Relaxed point defects in HfSi (Pnma)

Each is one defect in a periodic cell, named by the atoms that it adds and removes. Nearby atoms may have rearranged, and its site needn't be the most stable one. Unless it was free, the lattice is the bulk crystal's, which may come from another functional.

Au in place of one Si atom (AuHf24Si23), relaxed in r2SCAN:
48
Lattice="6.8684 -3.7717 -5.2262 13.7368 -7.5434 0 -6.8684 -7.5434 0" pbc="T T T"
Hf 14.948 -14.138 -4.568
Hf 1.214 -10.367 -4.629
Hf 8.072 -10.372 -4.57
Hf 14.943 -10.373 -4.576
Hf 8.082 -6.607 -4.568
Si 10.009 -16.03 -4.506
Hf 8.104 -14.139 -4.509
Si 3.138 -12.255 -4.508
Si 10.016 -12.255 -4.498
Si 16.871 -12.258 -4.504
Si 3.138 -8.478 -4.502
Si 10.01 -8.49 -4.502
Hf 11.51 -14.138 -3.264
Si 6.576 -12.256 -3.335
Si 13.449 -12.256 -3.333
Hf 4.632 -10.365 -3.271
Hf 11.51 -10.371 -3.266
Si -0.29 -8.474 -3.344
Si 6.575 -8.485 -3.336
Si 13.45 -8.488 -3.336
Hf 4.638 -6.597 -3.265
Hf 11.513 -6.604 -3.274
Si 6.581 -4.726 -3.346
Hf 4.585 -2.833 -3.298
Hf 9.105 -16.03 -1.955
Hf 2.275 -12.307 -1.969
Hf 9.094 -12.251 -1.955
Hf 9.091 -8.494 -1.96
Hf 2.275 -8.447 -1.961
Hf 2.235 -4.713 -1.952
Si 7.152 -14.144 -1.889
Au 0.271 -10.372 -1.895
Si 7.154 -10.376 -1.885
Si 14.035 -10.371 -1.888
Si 0.29 -6.597 -1.891
Si 7.157 -6.607 -1.891
Hf 5.66 -12.258 -0.66
Si 3.72 -10.377 -0.727
Si 10.596 -10.371 -0.72
Hf 5.663 -8.498 -0.651
Hf 12.531 -8.492 -0.662
Si -3.155 -6.583 -0.728
Si 3.727 -6.61 -0.719
Si 10.604 -6.613 -0.73
Hf -1.207 -4.705 -0.657
Si 3.749 -2.83 -0.727
Hf -1.241 -8.434 -0.626
Hf 5.631 -4.767 -0.622
